Relaxed crystal structures

MgHgSi2As4 (I-4), relaxed in r2SCAN:
{"group": "I-4", "cell": {"a": 5.901, "c": 10.878}, "sites": [["Mg", "2a", 0, 0, 0], ["Hg", "2c", 0, 0.5, 0.25], ["Si", "2b", 0, 0, 0.5], ["Si", "2d", 0, 0.5, 0.75], ["As", "8g", 0.2115, 0.2543, 0.6225]]}

Hg2BeTe3 (Cc), relaxed in r2SCAN:
{"group": "Cc", "cell": {"a": 7.611, "b": 13.35, "c": 7.582, "beta": 108.59}, "sites": [["Be", "4a", 0, 0.0765, 0], ["Hg", "4a", 0.0021, 0.4134, -0.0026], ["Hg", "4a", -0.0069, 0.7588, -0.0038], ["Te", "4a", 0.3392, 0.0848, 0.1042], ["Te", "4a", 0.3935, 0.4347, 0.151], ["Te", "4a", 0.3825, 0.7288, 0.104]]}

Na2HgSiTe4 (I-42m), relaxed in r2SCAN:
{"group": "I-42m", "cell": {"a": 8.218, "c": 7.145}, "sites": [["Na", "4c", 0, 0.5, 0], ["Hg", "2a", 0, 0, 0], ["Si", "2b", 0, 0, 0.5], ["Te", "8i", 0.175, 0.175, 0.2869]]}

Na2HgSiTe4 (I-4), relaxed in r2SCAN:
{"group": "I-4", "cell": {"a": 7.158, "c": 11.082}, "sites": [["Na", "2a", 0, 0, 0], ["Na", "2c", 0, 0.5, 0.25], ["Si", "2b", 0, 0, 0.5], ["Hg", "2d", 0, 0.5, 0.75], ["Te", "8g", 0.1994, 0.2227, 0.6194]]}
